Relaxed crystal structures

NbSe2 (R3m), relaxed in PBE:
{"group": "R3m", "cell": {"a": 3.475, "c": 20.904}, "sites": [["Nb", "3a", 0, 0, 0], ["Se", "3a", 0, 0, 0.2531], ["Se", "3a", 0, 0, 0.4136]]}

WS2 (R3m), relaxed in PBE:
{"group": "R3m", "cell": {"a": 3.188, "c": 22.476}, "sites": [["W", "3a", 0, 0, 0], ["S", "3a", 0, 0, 0.2634], ["S", "3a", 0, 0, 0.4032]]}

WSeS (R3m), relaxed in PBE:
{"group": "R3m", "cell": {"a": 3.253, "c": 22.286}, "sites": [["W", "3a", 0, 0, 0], ["S", "3a", 0, 0, 0.2644], ["Se", "3a", 0, 0, 0.4102]]}

HfSeS (R3m), relaxed in PBE:
{"group": "R3m", "cell": {"a": 3.712, "c": 21.49}, "sites": [["Hf", "3a", 0, 0, 0], ["S", "3a", 0, 0, 0.2686], ["Se", "3a", 0, 0, 0.7424]]}

HfOS (R3m), relaxed in PBE:
{"group": "R3m", "cell": {"a": 3.535, "c": 13.385}, "sites": [["Hf", "3a", 0, 0, 0], ["O", "3a", 0, 0, 0.2944], ["S", "3a", 0, 0, 0.7894]]}

HfOS (R3m), relaxed in PBE:
{"group": "R3m", "cell": {"a": 3.423, "c": 18.926}, "sites": [["Hf", "3a", 0, 0, 0], ["O", "3a", 0, 0, 0.3763], ["S", "3a", 0, 0, 0.5824]]}

WO2 (R3m), relaxed in PBE:
{"group": "R3m", "cell": {"a": 2.834, "c": 17.967}, "sites": [["W", "3a", 0, 0, 0], ["O", "3a", 0, 0, 0.2645], ["O", "3a", 0, 0, 0.4021]]}

MoO2 (R3m), relaxed in PBE:
{"group": "R3m", "cell": {"a": 2.823, "c": 17.886}, "sites": [["Mo", "3a", 0, 0, 0], ["O", "3a", 0, 0, 0.2648], ["O", "3a", 0, 0, 0.4018]]}

ReON (R3m), relaxed in PBE:
{"group": "R3m", "cell": {"a": 2.798, "c": 17.333}, "sites": [["Re", "3a", 0, 0, 0], ["N", "3a", 0, 0, 0.2622], ["O", "3a", 0, 0, 0.4057]]}

ZrCl2 (R3m), relaxed in PBE:
{"group": "R3m", "cell": {"a": 3.413, "c": 22.555}, "sites": [["Zr", "3a", 0, 0, 0], ["Cl", "3a", 0, 0, 0.2574], ["Cl", "3a", 0, 0, 0.4092]]}

NbOF (R3m), relaxed in PBE:
{"group": "R3m", "cell": {"a": 2.948, "c": 16.463}, "sites": [["Nb", "3a", 0, 0, 0], ["O", "3a", 0, 0, 0.2614], ["F", "3a", 0, 0, 0.4174]]}

TaSCl (R3m), relaxed in PBE:
{"group": "R3m", "cell": {"a": 3.27, "c": 21.001}, "sites": [["Ta", "3a", 0, 0, 0], ["S", "3a", 0, 0, 0.2586], ["Cl", "3a", 0, 0, 0.4139]]}
